Relaxed structures from a DFT study of TiSi2 (Fddd); C54 structure, axes b < a < c, in compression along [001]

They can include metastable forms, forms that only their symmetry keeps from distorting, and reference structures, such as a clean host or a free molecule. Many lattices were held, and may come from another functional.

The crystal (TiSi2), relaxed in r2SCAN with its compressive strain held at 0.8% and its other strains free:
{"group": "Fddd", "origin": 2, "cell": {"a": 4.79, "b": 8.237, "c": 8.446}, "sites": [["Si", "16f", 0.125, 0.2879, 0.125], ["Ti", "8b", 0.125, 0.125, 0.625]]}

The crystal (TiSi2), relaxed in r2SCAN with its compressive strain held at 2% and its other strains free:
{"group": "Fddd", "origin": 2, "cell": {"a": 4.806, "b": 8.242, "c": 8.344}, "sites": [["Si", "16f", 0.125, 0.2883, 0.125], ["Ti", "8b", 0.125, 0.125, 0.625]]}

The crystal (TiSi2), relaxed in r2SCAN with its compressive strain held at 4% and its other strains free:
{"group": "Fddd", "origin": 2, "cell": {"a": 4.834, "b": 8.174, "c": 8.253}, "sites": [["Si", "16g", 0.125, 0.125, 0.461], ["Ti", "8a", 0.125, 0.125, 0.125]]}

The crystal (TiSi2), relaxed in r2SCAN with its compressive strain held at 6% and its other strains free:
{"group": "Fddd", "origin": 2, "cell": {"a": 4.874, "b": 8.004, "c": 8.271}, "sites": [["Si", "16g", 0.125, 0.125, 0.4601], ["Ti", "8a", 0.125, 0.125, 0.125]]}

The crystal (TiSi2), relaxed in r2SCAN with its compressive strain held at 8% and its other strains free:
{"group": "Fddd", "origin": 2, "cell": {"a": 4.918, "b": 7.833, "c": 8.293}, "sites": [["Si", "16g", 0.125, 0.125, 0.4593], ["Ti", "8a", 0.125, 0.125, 0.125]]}

The crystal (TiSi2), relaxed in r2SCAN with its compressive strain held at 10% and its other strains free:
{"group": "Fddd", "origin": 2, "cell": {"a": 4.969, "b": 7.663, "c": 8.328}, "sites": [["Si", "16g", 0.125, 0.125, 0.4589], ["Ti", "8a", 0.125, 0.125, 0.125]]}

The crystal (TiSi2), relaxed in r2SCAN with its compressive strain held at 12% and its other strains free:
{"group": "Fddd", "origin": 2, "cell": {"a": 5.03, "b": 7.493, "c": 8.357}, "sites": [["Si", "16g", 0.125, 0.125, 0.4589], ["Ti", "8a", 0.125, 0.125, 0.125]]}

The crystal (TiSi2), relaxed in r2SCAN with its compressive strain held at 14% and its other strains free:
{"group": "Fddd", "origin": 2, "cell": {"a": 5.113, "b": 7.322, "c": 8.393}, "sites": [["Si", "16g", 0.125, 0.125, 0.4588], ["Ti", "8a", 0.125, 0.125, 0.125]]}

The crystal (TiSi2), relaxed in r2SCAN with its compressive strain held at 18% and its other strains free:
{"group": "Fddd", "origin": 2, "cell": {"a": 5.46, "b": 6.982, "c": 8.554}, "sites": [["Si", "16g", 0.125, 0.125, 0.4571], ["Ti", "8a", 0.125, 0.125, 0.125]]}

The crystal (TiSi2), relaxed in r2SCAN with its compressive strain held at 16% and its other strains free:
{"group": "Fddd", "origin": 2, "cell": {"a": 5.241, "b": 7.152, "c": 8.464}, "sites": [["Si", "16g", 0.125, 0.125, 0.4583], ["Ti", "8a", 0.125, 0.125, 0.125]]}

The crystal (TiSi2), relaxed in r2SCAN with its compressive strain held at 16.6% and its other strains free:
{"group": "Fddd", "origin": 2, "cell": {"a": 5.298, "b": 7.101, "c": 8.493}, "sites": [["Si", "16g", 0.125, 0.125, 0.4578], ["Ti", "8a", 0.125, 0.125, 0.125]]}

The crystal (TiSi2), relaxed in PBEsol with its compressive strain held at 0.8% and its other strains free:
{"group": "Fddd", "origin": 2, "cell": {"a": 4.773, "b": 8.187, "c": 8.431}, "sites": [["Si", "16f", 0.125, 0.2891, 0.125], ["Ti", "8b", 0.125, 0.125, 0.625]]}

The crystal (TiSi2), relaxed in PBEsol with its compressive strain held at 2% and its other strains free:
{"group": "Fddd", "origin": 2, "cell": {"a": 4.789, "b": 8.192, "c": 8.329}, "sites": [["Si", "16f", 0.125, 0.2894, 0.125], ["Ti", "8b", 0.125, 0.125, 0.625]]}

The crystal (TiSi2), relaxed in PBEsol with its compressive strain held at 4% and its other strains free:
{"group": "Fddd", "origin": 2, "cell": {"a": 4.818, "b": 8.159, "c": 8.201}, "sites": [["Si", "16g", 0.125, 0.125, 0.46], ["Ti", "8a", 0.125, 0.125, 0.125]]}

The crystal (TiSi2), relaxed in PBEsol with its compressive strain held at 6% and its other strains free:
{"group": "Fddd", "origin": 2, "cell": {"a": 4.858, "b": 7.989, "c": 8.216}, "sites": [["Si", "16g", 0.125, 0.125, 0.4591], ["Ti", "8a", 0.125, 0.125, 0.125]]}

The crystal (TiSi2), relaxed in PBEsol with its compressive strain held at 8% and its other strains free:
{"group": "Fddd", "origin": 2, "cell": {"a": 4.903, "b": 7.819, "c": 8.235}, "sites": [["Si", "16g", 0.125, 0.125, 0.4582], ["Ti", "8a", 0.125, 0.125, 0.125]]}

The crystal (TiSi2), relaxed in PBEsol with its compressive strain held at 10% and its other strains free:
{"group": "Fddd", "origin": 2, "cell": {"a": 4.955, "b": 7.649, "c": 8.263}, "sites": [["Si", "16g", 0.125, 0.125, 0.4577], ["Ti", "8a", 0.125, 0.125, 0.125]]}

The crystal (TiSi2), relaxed in PBEsol with its compressive strain held at 12% and its other strains free:
{"group": "Fddd", "origin": 2, "cell": {"a": 5.015, "b": 7.479, "c": 8.285}, "sites": [["Si", "16g", 0.125, 0.125, 0.4577], ["Ti", "8a", 0.125, 0.125, 0.125]]}

The crystal (TiSi2), relaxed in PBEsol with its compressive strain held at 14% and its other strains free:
{"group": "Fddd", "origin": 2, "cell": {"a": 5.098, "b": 7.309, "c": 8.311}, "sites": [["Si", "16g", 0.125, 0.125, 0.4575], ["Ti", "8a", 0.125, 0.125, 0.125]]}

The crystal (TiSi2), relaxed in PBEsol with its compressive strain held at 18% and its other strains free:
{"group": "Fddd", "origin": 2, "cell": {"a": 5.445, "b": 6.969, "c": 8.42}, "sites": [["Si", "16g", 0.125, 0.125, 0.4554], ["Ti", "8a", 0.125, 0.125, 0.125]]}

The crystal (TiSi2), relaxed in PBEsol with its compressive strain held at 16% and its other strains free:
{"group": "Fddd", "origin": 2, "cell": {"a": 5.224, "b": 7.139, "c": 8.362}, "sites": [["Si", "16g", 0.125, 0.125, 0.4567], ["Ti", "8a", 0.125, 0.125, 0.125]]}

The crystal (TiSi2), relaxed in PBEsol with its compressive strain held at 16.56% and its other strains free:
{"group": "Fddd", "origin": 2, "cell": {"a": 5.275, "b": 7.092, "c": 8.38}, "sites": [["Si", "16g", 0.125, 0.125, 0.4562], ["Ti", "8a", 0.125, 0.125, 0.125]]}

The crystal (TiSi2), relaxed in RPBE with its compressive strain held at 0.8% and its other strains free:
{"group": "Fddd", "origin": 2, "cell": {"a": 4.843, "b": 8.321, "c": 8.532}, "sites": [["Si", "16f", 0.125, 0.2879, 0.125], ["Ti", "8b", 0.125, 0.125, 0.625]]}

The crystal (TiSi2), relaxed in RPBE with its compressive strain held at 2% and its other strains free:
{"group": "Fddd", "origin": 2, "cell": {"a": 4.859, "b": 8.326, "c": 8.429}, "sites": [["Si", "16f", 0.125, 0.2883, 0.125], ["Ti", "8b", 0.125, 0.125, 0.625]]}

The crystal (TiSi2), relaxed in RPBE with its compressive strain held at 4% and its other strains free:
{"group": "Fddd", "origin": 2, "cell": {"a": 4.889, "b": 8.257, "c": 8.338}, "sites": [["Si", "16g", 0.125, 0.125, 0.461], ["Ti", "8a", 0.125, 0.125, 0.125]]}

The crystal (TiSi2), relaxed in RPBE with its compressive strain held at 6% and its other strains free:
{"group": "Fddd", "origin": 2, "cell": {"a": 4.929, "b": 8.085, "c": 8.355}, "sites": [["Si", "16g", 0.125, 0.125, 0.4601], ["Ti", "8a", 0.125, 0.125, 0.125]]}

The crystal (TiSi2), relaxed in RPBE with its compressive strain held at 8% and its other strains free:
{"group": "Fddd", "origin": 2, "cell": {"a": 4.975, "b": 7.913, "c": 8.377}, "sites": [["Si", "16g", 0.125, 0.125, 0.4594], ["Ti", "8a", 0.125, 0.125, 0.125]]}

The crystal (TiSi2), relaxed in RPBE with its compressive strain held at 10% and its other strains free:
{"group": "Fddd", "origin": 2, "cell": {"a": 5.028, "b": 7.741, "c": 8.41}, "sites": [["Si", "16g", 0.125, 0.125, 0.4589], ["Ti", "8a", 0.125, 0.125, 0.125]]}

The crystal (TiSi2), relaxed in RPBE with its compressive strain held at 12% and its other strains free:
{"group": "Fddd", "origin": 2, "cell": {"a": 5.092, "b": 7.569, "c": 8.438}, "sites": [["Si", "16g", 0.125, 0.125, 0.459], ["Ti", "8a", 0.125, 0.125, 0.125]]}

The crystal (TiSi2), relaxed in RPBE with its compressive strain held at 14% and its other strains free:
{"group": "Fddd", "origin": 2, "cell": {"a": 5.176, "b": 7.397, "c": 8.474}, "sites": [["Si", "16g", 0.125, 0.125, 0.4589], ["Ti", "8a", 0.125, 0.125, 0.125]]}

The crystal (TiSi2), relaxed in RPBE with its compressive strain held at 18% and its other strains free:
{"group": "Fddd", "origin": 2, "cell": {"a": 5.554, "b": 7.053, "c": 8.613}, "sites": [["Si", "16g", 0.125, 0.125, 0.4572], ["Ti", "8a", 0.125, 0.125, 0.125]]}

The crystal (TiSi2), relaxed in RPBE with its compressive strain held at 17% and its other strains free:
{"group": "Fddd", "origin": 2, "cell": {"a": 5.405, "b": 7.139, "c": 8.572}, "sites": [["Si", "16g", 0.125, 0.125, 0.458], ["Ti", "8a", 0.125, 0.125, 0.125]]}

The crystal (TiSi2), relaxed in RPBE with its compressive strain held at 17.5% and its other strains free:
{"group": "Fddd", "origin": 2, "cell": {"a": 5.476, "b": 7.096, "c": 8.592}, "sites": [["Si", "16g", 0.125, 0.125, 0.4576], ["Ti", "8a", 0.125, 0.125, 0.125]]}

The crystal (TiSi2), relaxed in RPBE with its compressive strain held at 16% and its other strains free:
{"group": "Fddd", "origin": 2, "cell": {"a": 5.313, "b": 7.225, "c": 8.538}, "sites": [["Si", "16g", 0.125, 0.125, 0.4587], ["Ti", "8a", 0.125, 0.125, 0.125]]}
